Relaxed crystal structures

Zr2Pd3Cu (P4mm), relaxed in r2SCAN:
{"group": "P4mm", "cell": {"a": 3.435, "c": 8.52}, "sites": [["Zr", "1a", 0, 0, 0], ["Zr", "1b", 0.5, 0.5, 0.4996], ["Pd", "1a", 0, 0, 0.3227], ["Pd", "1a", 0, 0, 0.6605], ["Pd", "1b", 0.5, 0.5, 0.8474], ["Cu", "1b", 0.5, 0.5, 0.17]]}

Zr4NiGa (P4/mcc), relaxed in r2SCAN:
{"group": "P4/mcc", "cell": {"a": 6.625, "c": 5.317}, "sites": [["Zr", "8m", 0.1521, 0.333, 0], ["Ni", "2a", 0, 0, 0.25], ["Ga", "2c", 0.5, 0.5, 0.25]]}

Zr4CoGa (P4/mcc), no spin, relaxed in r2SCAN:
{"group": "P4/mcc", "cell": {"a": 6.536, "c": 5.471}, "sites": [["Zr", "8m", 0.1512, 0.3235, 0], ["Co", "2a", 0, 0, 0.25], ["Ga", "2c", 0.5, 0.5, 0.25]]}

ScZrAs2 (I41/amd), relaxed in r2SCAN:
{"group": "I4_1/amd", "origin": 2, "cell": {"a": 5.451, "c": 10.944}, "sites": [["Sc", "4a", 0, 0.75, 0.125], ["Zr", "4b", 0, 0.25, 0.375], ["As", "8e", 0, 0.25, 0.1235]]}

ZrNi2Zn3 (P6/mmm), relaxed in r2SCAN:
{"group": "P6/mmm", "cell": {"a": 4.88, "c": 4.068}, "sites": [["Zr", "1a", 0, 0, 0], ["Ni", "2c", "1/3", "2/3", 0], ["Zn", "3g", 0.5, 0, 0.5]]}

ZrNi2Zn3 (Imm2), relaxed in r2SCAN:
{"group": "Imm2", "cell": {"a": 4.878, "b": 5.004, "c": 6.758}, "sites": [["Zr", "2a", 0, 0, 0], ["Zn", "2b", 0, 0.5, 0.2604], ["Zn", "4c", 0.249, 0, 0.3907], ["Ni", "4d", 0, 0.251, 0.6377]]}

ScZrAs2 (R-3m), relaxed in r2SCAN:
{"group": "R-3m", "cell": {"a": 3.851, "c": 19.003}, "sites": [["Sc", "3a", 0, 0, 0], ["Zr", "3b", 0, 0, 0.5], ["As", "6c", 0, 0, 0.2507]]}

Zr4NiSb (P4/mcc), no spin, relaxed in r2SCAN:
{"group": "P4/mcc", "cell": {"a": 6.652, "c": 5.646}, "sites": [["Zr", "8m", 0.1415, 0.3251, 0], ["Ni", "2a", 0, 0, 0.25], ["Sb", "2c", 0.5, 0.5, 0.25]]}
